Relaxed structures from a DFT study of these cases:
- pentakis(dimethylamido)tantalum adsorbed on a full inhibitor layer of acetic acid (bound by AcOH + OH* → C2H3O2* + H2O; 3.4 per nm²) on amorphous SiO2 with 4.1 OH per nm²
- the reaction O-H* + Ta(NMe2)5 → O-Ta(NMe2)4* + HNMe2 (Ta(NMe2)5 = pentakis(dimethylamido)tantalum) at a full inhibitor layer of acetic acid (bound by AcOH + OH* → C2H3O2* + H2O; 3.4 per nm²) on amorphous SiO2 with 4.1 OH per nm²
- the reaction [C2H3O2]* + Ta(NMe2)5 → NMe2* + [C2H3O2]Ta(NMe2)4 (Ta(NMe2)5 = pentakis(dimethylamido)tantalum) at a full inhibitor layer of acetic acid (bound by AcOH + OH* → C2H3O2* + H2O; 3.4 per nm²) on amorphous SiO2 with 4.1 OH per nm²
- pentakis(dimethylamido)tantalum adsorbed on a full inhibitor layer of acetic acid (bound by AcOH + OH* → C2H3O2* + H2O; 3.4 per nm²), less one molecule per cell, on amorphous SiO2 with 4.1 OH per nm²
- the reaction O-H* + Ta(NMe2)5 → O-Ta(NMe2)4* + HNMe2 (Ta(NMe2)5 = pentakis(dimethylamido)tantalum) at a full inhibitor layer of acetic acid (bound by AcOH + OH* → C2H3O2* + H2O; 3.4 per nm²), less one molecule per cell, on amorphous SiO2 with 4.1 OH per nm²
- the reaction [C2H3O2]* + Ta(NMe2)5 → NMe2* + [C2H3O2]Ta(NMe2)4 (Ta(NMe2)5 = pentakis(dimethylamido)tantalum) at a full inhibitor layer of acetic acid (bound by AcOH + OH* → C2H3O2* + H2O; 3.4 per nm²), less one molecule per cell, on amorphous SiO2 with 4.1 OH per nm²

They can include metastable forms and reference structures, such as a clean host or a free molecule. Learned potentials proposed many of the starting structures, and made any amorphous part.

A slab (C8H20O64Si29), relaxed in r2SCAN+rVV10 with the first 34 atoms held:
121
Lattice="12.0481 0 0 -0.1842 12.0409 0 0 0 27.5" pbc="T T F"
H 6.495 8.504 6
H 1.397 2.37 6.221
H 5.891 4.253 6.189
H 11.44 11.547 6.235
O 0.269 11.591 6.618
O 0.771 2.226 6.933
O 8.161 3.645 7.092
H 10.633 4.226 7.212
Si 6.606 3.958 7.436
Si 6.571 8.685 7.449
Si 0.771 0.764 7.654
O 7.192 10.182 7.743
H 2.94 4.14 7.884
Si 9.444 3.98 8.027
O 5.941 2.668 8.148
O 7.549 7.546 8.092
O 5.076 8.57 8.086
O 2.237 0.405 8.21
O 6.488 5.182 8.481
O 9.145 0.083 8.704
O 11.695 0.874 8.784
O 9.067 5.368 8.81
O 3.884 10.753 8.875
O 9.703 2.679 8.951
Si 7.654 6.183 8.968
Si 7.948 10.878 9
Si 3.326 0.06 9.347
Si 10.2 1.178 9.301
Si 4.285 9.267 9.312
O 8.806 9.659 9.647
O 2.968 8.441 9.835
O 6.863 11.426 10.101
O 5.329 9.28 10.562
O 2.308 11.819 10.685
Si 3.007 4.297 9.332
O 2.999 5.89 9.483
O 4.475 1.164 9.665
Si 5.359 2.519 9.658
O 4.379 3.747 9.991
O 1.8 3.571 10.136
O 7.308 6.468 10.515
Si 2.837 7.027 10.592
O 6.567 2.656 10.749
O 10.333 1.089 10.908
Si 9.222 9.49 11.208
O 1.402 6.786 11.311
O 10.708 10.023 11.46
O 11.754 3.248 11.577
O 4.132 7.04 11.59
Si 1.328 3.309 11.669
O 9.032 7.974 11.715
Si 7.115 11.475 11.712
O 9.072 3.162 11.868
Si 7.68 7.113 11.941
Si 4.972 8.405 11.924
O 7.917 0.875 12.047
Si 10.493 2.32 11.952
Si 7.596 2.446 11.975
Si 2.022 0.29 12.142
O 8.196 10.364 12.085
O 1.997 1.923 12.216
O 0.336 11.825 12.365
O 6.416 7.972 12.515
O 1.747 4.578 12.61
Si 1.206 6.11 12.792
Si 11.406 10.625 12.792
O 5.897 11.274 12.765
O 3.996 9.261 12.879
O 8.001 5.968 13.017
O 2.778 11.622 13.259
O 7.012 2.846 13.437
O 11.745 6.068 13.419
O 0.207 9.375 13.367
O 10.758 1.817 13.453
H 5.531 5.205 13.719
O 1.949 7.241 13.707
H 9.275 3.877 13.761
O 10.306 11.273 13.794
Si 3.371 10.282 13.971
Si 1.139 8.502 14.365
Si 5.919 11.369 14.403
Si 10.217 0.686 14.493
Si 8.53 5.766 14.531
O 9.169 4.281 14.632
H 4.12 5.886 14.589
O 8.675 1.137 14.747
C 5.119 5.472 14.694
Si 7.293 1.953 14.783
O 6.106 0.864 14.879
Si 11.294 6.515 14.934
O 9.71 6.816 14.924
O 2.265 9.53 14.891
O 7.243 10.602 14.963
O 4.56 10.725 14.959
H 5.08 4.549 15.277
C 6.007 6.449 15.387
O 0.102 7.816 15.415
O 1.59 4.914 15.475
O 7.306 6.019 15.568
O 5.667 7.509 15.83
O 11.073 0.824 15.858
O 11.512 5.312 16.05
O 7.117 2.985 16.052
C 0.638 4.649 16.171
C 7.788 10.577 16.223
O 8.968 10.759 16.356
H 10.801 0.18 16.523
H 11.951 2.797 16.862
H 6.309 9.342 17.096
C 0.582 3.581 17.207
C 7.341 2.586 17.332
C 6.822 10.28 17.315
H 1.571 3.162 17.363
H 6.07 11.071 17.355
O 7.592 1.442 17.613
H 7.938 4.511 17.994
H 0.177 3.981 18.136
H 6.238 4.168 18.221
C 7.235 3.729 18.286
H 7.346 10.236 18.265
H 7.432 3.391 19.298

A slab (C18H50N5O64Si29Ta), relaxed in r2SCAN+rVV10 with the first 34 atoms held:
167
Lattice="12.0481 0 0 -0.1842 12.0409 0 0 0 30" pbc="T T F"
H 6.495 8.504 6
H 1.397 2.37 6.221
H 5.891 4.253 6.189
H 11.44 11.547 6.236
O 0.269 11.591 6.618
O 0.771 2.226 6.933
O 8.161 3.645 7.092
H 10.633 4.226 7.212
Si 6.606 3.958 7.436
Si 6.571 8.685 7.449
Si 0.771 0.764 7.654
O 7.192 10.182 7.744
H 2.94 4.14 7.884
Si 9.444 3.98 8.027
O 5.941 2.668 8.148
O 7.549 7.546 8.092
O 5.076 8.57 8.086
O 2.237 0.405 8.21
O 6.488 5.182 8.481
O 9.145 0.083 8.704
O 11.695 0.874 8.784
O 9.067 5.368 8.81
O 3.884 10.753 8.875
O 9.703 2.679 8.951
Si 7.654 6.183 8.968
Si 7.948 10.878 9.001
Si 3.326 0.06 9.346
Si 10.2 1.178 9.301
Si 4.285 9.267 9.312
O 8.806 9.659 9.647
O 2.968 8.441 9.835
O 6.863 11.426 10.101
O 5.329 9.28 10.562
O 2.308 11.819 10.685
Si 3.005 4.298 9.336
O 2.995 5.892 9.488
O 4.477 1.164 9.667
Si 5.364 2.52 9.664
O 4.377 3.746 9.991
O 1.797 3.592 10.158
O 7.294 6.473 10.514
Si 2.843 7.03 10.596
O 6.56 2.666 10.773
O 10.33 1.079 10.904
Si 9.219 9.471 11.207
O 1.416 6.802 11.333
O 10.716 9.982 11.427
O 11.757 3.23 11.604
O 4.135 7.042 11.594
Si 1.328 3.311 11.688
O 9.007 7.961 11.728
Si 7.118 11.464 11.71
O 9.083 3.142 11.89
Si 4.961 8.417 11.922
O 7.913 0.865 12.032
Si 10.501 2.288 11.969
Si 7.6 2.435 11.993
Si 7.649 7.107 11.952
Si 2.015 0.298 12.135
O 8.212 10.367 12.086
O 2.014 1.931 12.227
O 0.317 11.853 12.301
O 6.402 7.998 12.524
O 1.734 4.576 12.65
Si 11.46 10.594 12.727
Si 1.185 6.114 12.795
O 5.896 11.254 12.758
O 3.968 9.262 12.872
O 7.902 5.954 13.037
O 0.377 9.385 13.198
O 2.745 11.624 13.271
O 11.724 6.072 13.394
O 10.78 1.745 13.45
O 7.049 2.799 13.48
H 9.283 3.922 13.673
O 1.931 7.174 13.792
O 10.382 11.179 13.789
Si 3.344 10.282 13.969
H 5.684 4.661 14.144
H 5.111 6.312 14.301
Si 1.131 8.509 14.336
Si 5.921 11.33 14.398
Si 10.262 0.591 14.48
Si 8.54 5.774 14.517
O 9.21 4.3 14.56
O 8.703 0.995 14.689
Si 7.361 1.865 14.798
H 0.18 3.848 14.796
C 5.252 5.375 14.845
O 9.664 6.9 14.809
O 6.134 0.818 14.89
Si 11.255 6.551 14.911
O 2.267 9.51 14.906
O 7.212 10.498 14.934
O 4.548 10.708 14.952
H 4.29 5.021 15.209
O -0.039 7.966 15.303
O 7.444 5.976 15.705
O 11.093 0.746 15.853
C 0.065 4.052 15.86
C 6.164 5.614 16.007
O 7.314 2.853 16.113
N 11.632 5.404 16.07
C 7.797 10.371 16.17
H 11.403 3.318 16.256
O 8.963 10.616 16.306
H 1.034 3.902 16.352
H 10.827 0.117 16.533
H 4.753 2.636 16.694
H 1.745 6.84 16.857
H 6.545 8.852 16.958
H 3.328 1.757 17.213
O 5.834 5.566 17.158
H 3.416 6.346 17.192
C 6.883 9.855 17.23
C 7.569 2.305 17.344
H 5.996 10.488 17.302
C 11.278 5.709 17.448
H 2.937 8.043 17.376
O 7.68 1.113 17.484
H 10.82 6.7 17.517
C 2.61 7.002 17.511
C 4.24 2.238 17.571
H 10.555 4.978 17.833
H 4.873 1.509 18.072
H 8.119 4.241 18.055
O 3.111 4.29 18.058
H 0.109 5.702 18.1
H 7.401 9.83 18.184
C 7.652 3.327 18.418
C 3.878 3.369 18.477
H 6.635 3.593 18.721
H 0.682 3.756 18.719
H 0.578 8.026 18.721
N 2.264 6.778 18.91
H 6.217 7.287 19.077
H 4.546 7.868 19.215
H 1.376 2.221 19.252
H 8.176 2.914 19.276
C 1.431 7.866 19.393
H 1.997 8.81 19.422
C 0.903 3.158 19.599
O 4.303 3.438 19.666
C 5.352 7.365 19.748
Ta 3.075 5.343 20.019
H 12 2.874 20.074
N 4.949 6.037 20.18
H 6.941 5.365 20.257
H 1.052 7.662 20.391
N 1.747 3.876 20.526
H 5.649 7.996 20.6
C 6.043 5.405 20.888
H 5.788 4.389 21.185
H 2.475 2.106 21.427
C 1.999 3.061 21.695
H 6.312 5.977 21.789
N 2.598 6.154 21.804
H 0.628 5.421 21.885
H 1.065 2.824 22.225
H 4.42 7.141 22.195
H 2.658 3.578 22.395
C 1.303 6.047 22.462
H 0.851 7.041 22.587
C 3.413 7.068 22.59
H 2.971 8.075 22.607
H 1.41 5.623 23.47
H 3.471 6.731 23.635

A slab (C8H23NO62Si29), relaxed in r2SCAN+rVV10 with the first 34 atoms held:
123
Lattice="12.0481 0 0 -0.1842 12.0409 0 0 0 30" pbc="T T F"
H 6.495 8.504 6
H 1.397 2.37 6.221
H 5.891 4.253 6.189
H 11.44 11.547 6.235
O 0.269 11.591 6.618
O 0.771 2.226 6.933
O 8.161 3.645 7.092
H 10.633 4.226 7.212
Si 6.606 3.958 7.436
Si 6.571 8.685 7.449
Si 0.771 0.764 7.654
O 7.192 10.182 7.744
H 2.94 4.14 7.884
Si 9.444 3.98 8.027
O 5.941 2.668 8.148
O 7.549 7.546 8.092
O 5.076 8.57 8.086
O 2.237 0.405 8.21
O 6.488 5.182 8.481
O 9.145 0.083 8.704
O 11.695 0.874 8.784
O 9.067 5.368 8.81
O 3.884 10.753 8.875
O 9.703 2.679 8.951
Si 7.654 6.183 8.968
Si 7.948 10.878 9.001
Si 3.326 0.06 9.346
Si 10.2 1.178 9.301
Si 4.285 9.267 9.312
O 8.806 9.659 9.647
O 2.968 8.441 9.835
O 6.863 11.426 10.101
O 5.329 9.28 10.562
O 2.308 11.819 10.685
Si 3.006 4.298 9.335
O 3.004 5.893 9.48
O 4.476 1.162 9.665
Si 5.363 2.517 9.662
O 4.378 3.744 9.99
O 1.796 3.597 10.16
O 7.312 6.463 10.522
Si 2.845 7.027 10.591
O 6.56 2.65 10.77
O 10.329 1.079 10.904
Si 9.225 9.477 11.205
O 1.413 6.793 11.317
O 10.716 10.004 11.43
O 11.751 3.233 11.6
O 4.139 7.038 11.588
Si 1.324 3.312 11.689
O 9.025 7.966 11.723
Si 7.118 11.462 11.71
O 9.073 3.145 11.88
Si 4.967 8.411 11.919
Si 10.491 2.295 11.963
Si 7.597 2.43 11.993
Si 7.672 7.108 11.956
Si 2.019 0.295 12.139
O 7.917 0.86 12.052
O 8.206 10.358 12.084
O 2.007 1.929 12.223
O 0.326 11.842 12.333
O 6.41 7.987 12.517
O 1.725 4.577 12.652
Si 11.435 10.605 12.749
Si 1.177 6.118 12.785
O 5.893 11.247 12.752
O 3.975 9.253 12.872
O 7.958 5.982 13.062
O 0.305 9.375 13.257
O 2.765 11.623 13.263
O 10.756 1.759 13.447
O 11.716 6.087 13.387
O 7.039 2.809 13.472
H 9.253 3.895 13.727
O 1.93 7.19 13.764
O 10.335 11.207 13.78
H 5.261 6.287 14.029
Si 3.355 10.28 13.965
H 5.712 4.603 14.21
Si 1.13 8.506 14.35
Si 5.927 11.329 14.392
Si 10.245 0.616 14.492
O 9.175 4.28 14.61
Si 8.554 5.777 14.555
H 11.886 3.723 14.676
C 5.277 5.454 14.733
O 8.705 1.07 14.758
Si 7.33 1.896 14.809
O 6.131 0.817 14.873
Si 11.327 6.506 14.949
O 9.728 6.831 14.909
O 2.264 9.52 14.894
O 7.23 10.514 14.925
O 4.561 10.695 14.949
H 4.261 5.232 15.048
O 0.021 7.918 15.364
C -0.048 3.918 15.74
O 7.43 6.025 15.71
O 11.145 0.747 15.826
C 6.095 5.833 15.925
N 11.883 5.337 16.021
O 7.173 2.909 16.097
H 0.938 3.552 16.053
C 7.823 10.388 16.158
H 11.24 3.333 16.266
O 8.97 10.709 16.301
H 10.944 0.081 16.491
H 6.682 8.763 16.905
O 5.657 6.018 17.026
C 6.951 9.78 17.202
H 6.023 10.347 17.294
C 7.299 2.403 17.362
C 0 5.648 17.433
O 7.466 1.225 17.555
H -0.078 6.721 17.606
H 0.987 5.321 17.781
H 11.29 5.141 18.042
H 7.926 4.26 18.175
H 7.475 9.763 18.152
C 7.209 3.468 18.397
H 6.225 3.939 18.353
H 7.387 3.045 19.38

A molecule (C10H27N4O2Ta), relaxed in r2SCAN+rVV10:
44
C10H27N4O2Ta
C 2.989 -2.718 -0.474
C 1.884 -1.719 -0.363
O 1.51 -1.025 -1.341
O 1.278 -1.571 0.756
H 3.61 -2.694 0.42
H 3.582 -2.537 -1.366
H 2.549 -3.716 -0.539
Ta -0.047 -0.001 0.048
C -1.101 -3.031 -0.17
N -1.27 -1.601 -0.293
C -2.606 -1.324 -0.801
H -1.905 -3.473 0.437
H -0.154 -3.276 0.304
H -1.143 -3.524 -1.153
H -2.774 -0.252 -0.91
H -3.377 -1.72 -0.123
H -2.765 -1.8 -1.78
C -0.637 0.584 -2.875
N -0.636 1.067 -1.509
C -1.054 2.45 -1.421
H -0.353 -0.467 -2.91
H 0.072 1.148 -3.496
H -1.633 0.696 -3.325
H -0.402 3.1 -2.023
H -1.019 2.803 -0.39
H -2.08 2.578 -1.793
C -0.903 1.957 2.268
N -1.064 0.657 1.632
C -2.077 -0.101 2.356
H -0.126 2.534 1.771
H -0.635 1.846 3.327
H -1.845 2.52 2.232
H -3.042 0.425 2.343
H -2.205 -1.087 1.919
H -1.788 -0.22 3.409
C 2.364 1.847 -0.491
N 1.523 1.212 0.503
C 2.225 1.114 1.766
H 3.282 1.269 -0.676
H 1.835 1.939 -1.439
H 2.673 2.848 -0.158
H 3.141 0.511 1.674
H 2.526 2.108 2.128
H 1.597 0.645 2.524

A molecule (C10H27N4O2Ta), relaxed in r2SCAN+rVV10:
44
C10H27N4O2Ta
C -0.323 -0.703 -3.996
C -0.142 -0.462 -2.533
O 0.993 -0.311 -2.014
O -1.17 -0.42 -1.77
H -1.126 -0.076 -4.381
H -0.625 -1.743 -4.144
H 0.603 -0.519 -4.533
Ta -0.043 -0.016 0.044
C 0.457 -2.663 1.373
N -0.14 -2.051 0.194
C -0.673 -3.091 -0.657
H -0.287 -3.248 1.934
H 0.868 -1.91 2.046
H 1.266 -3.354 1.094
H -1.22 -2.67 -1.496
H -1.361 -3.743 -0.098
H 0.129 -3.739 -1.044
C -1.44 2.492 -1.012
N -0.184 1.917 -0.576
C 0.929 2.673 -1.116
H -2.284 1.933 -0.605
H -1.531 2.48 -2.109
H -1.527 3.539 -0.691
H 0.934 2.659 -2.217
H 1.876 2.257 -0.776
H 0.871 3.727 -0.807
C -1.627 1.604 2.133
N -1.366 0.319 1.499
C -2.246 -0.683 2.087
H -1.01 2.383 1.693
H -1.418 1.549 3.21
H -2.682 1.888 2.024
H -3.297 -0.396 1.954
H -2.09 -1.651 1.619
H -2.068 -0.774 3.167
C 2.943 -0.493 0.362
N 1.757 0.189 0.838
C 2.051 1.097 1.927
H 3.428 -1.043 1.18
H 2.689 -1.196 -0.43
H 3.677 0.22 -0.038
H 2.466 0.557 2.789
H 2.791 1.852 1.624
H 1.152 1.62 2.253

A molecule (C10H27N4O2Ta), relaxed in r2SCAN+rVV10:
44
C10H27N4O2Ta
C 3.126 -2.534 -0.64
C 1.97 -1.603 -0.471
O 1.483 -0.956 -1.432
O 1.441 -1.461 0.688
H 3.878 -2.334 0.122
H 3.552 -2.441 -1.635
H 2.777 -3.558 -0.488
Ta -0.038 -0.006 0.049
C -0.897 -3.103 0.021
N -1.168 -1.695 -0.161
C -2.546 -1.532 -0.604
H -1.637 -3.563 0.693
H 0.088 -3.262 0.452
H -0.959 -3.648 -0.933
H -2.791 -0.48 -0.754
H -3.249 -1.941 0.136
H -2.725 -2.067 -1.548
C -0.854 0.467 -2.842
N -0.806 0.975 -1.486
C -1.326 2.323 -1.391
H -0.491 -0.559 -2.88
H -0.233 1.073 -3.516
H -1.882 0.492 -3.228
H -0.767 3.011 -2.042
H -1.258 2.697 -0.37
H -2.38 2.362 -1.701
C -0.872 1.948 2.282
N -0.993 0.627 1.682
C -1.912 -0.171 2.485
H -0.17 2.562 1.723
H -0.527 1.877 3.322
H -1.849 2.45 2.3
H -2.906 0.296 2.52
H -2.006 -1.174 2.077
H -1.553 -0.246 3.519
C 2.263 1.306 1.578
N 1.467 1.326 0.368
C 2.175 2.018 -0.69
H 2.503 2.327 1.909
H 1.734 0.797 2.383
H 3.219 0.782 1.424
H 2.415 3.049 -0.39
H 3.128 1.523 -0.933
H 1.576 2.046 -1.598
